Relaxed structures: Fm-3m Fe3Al(100) on Fm-3m VN(100)

1 cell of Fe3Al(100) on 2 of VN(100), with [01-1] along [001]; the film is strained by +0.8% and +0.8% in the plane and −0.8% along its normal. The learned potential PET-MAD placed the film on the substrate, for up to three pairs of terminations. DFT then relaxed up to 6 Å on each side of the interface, with the rest of the substrate held and the rest of the film rigid, and the same atoms of each slab alone.

The interface (4 Al, 12 Fe, 12 N and 12 V atoms), relaxed in r2SCAN+rVV10:
40
Lattice="2.8987 2.8987 0 -2.8987 2.8987 0 0 0 35.84" pbc="T T F"
N -2.894 2.902 6.893
N 0.005 2.902 6.893
V -1.449 1.45 7.141
V 1.45 1.45 7.141
V 0.002 2.895 8.943
V 0.002 5.794 8.943
N -1.445 1.447 9.054
N -1.445 4.346 9.054
N 0 0 11.089
V -1.449 1.449 11.089
V 1.449 1.449 11.089
N 0 2.899 11.089
V 0.004 2.897 13.183
N -1.448 4.347 13.181
N 1.451 4.346 13.183
V 0 5.795 13.177
V 1.45 1.449 15.255
N -0.001 2.898 15.33
N 2.896 2.899 15.336
V 1.445 4.349 15.255
V 0 0 17.418
N 1.45 1.45 17.352
V 0 2.898 17.406
N 1.449 4.347 17.352
Fe 1.449 1.45 19.226
Fe 1.449 4.347 19.226
Al -0.002 2.898 20.712
Fe 2.898 2.898 20.7
Fe 1.448 1.449 22.144
Fe 1.448 4.347 22.143
Fe -0.001 2.898 23.582
Al 2.898 2.898 23.591
Fe 1.448 1.449 25.028
Fe 1.448 4.348 25.028
Al -0.001 2.898 26.454
Fe 2.897 2.898 26.454
Fe 1.448 1.449 27.881
Fe 1.448 4.348 27.881
Fe -0.001 2.898 29.308
Al 2.897 2.898 29.308

The strained slab of Fm-3m Fe3Al(100) alone (4 Al and 12 Fe atoms), relaxed in r2SCAN+rVV10:
16
Lattice="2.8987 2.8987 0 -2.8987 2.8987 0 0 0 23.04" pbc="T T F"
Fe -1.429 1.452 6.45
Fe 1.44 1.451 6.45
Fe 0.005 0.006 7.938
Al 0.005 2.91 7.946
Fe -1.443 1.455 9.365
Fe 1.454 1.455 9.365
Al -2.893 2.903 10.798
Fe 0.005 2.904 10.798
Fe -1.444 1.454 12.233
Fe -1.444 4.353 12.233
Fe -2.893 2.904 13.66
Al 0.005 2.904 13.66
Fe -1.444 1.454 15.087
Fe -1.444 4.353 15.087
Al -2.893 2.904 16.514
Fe 0.005 2.904 16.514
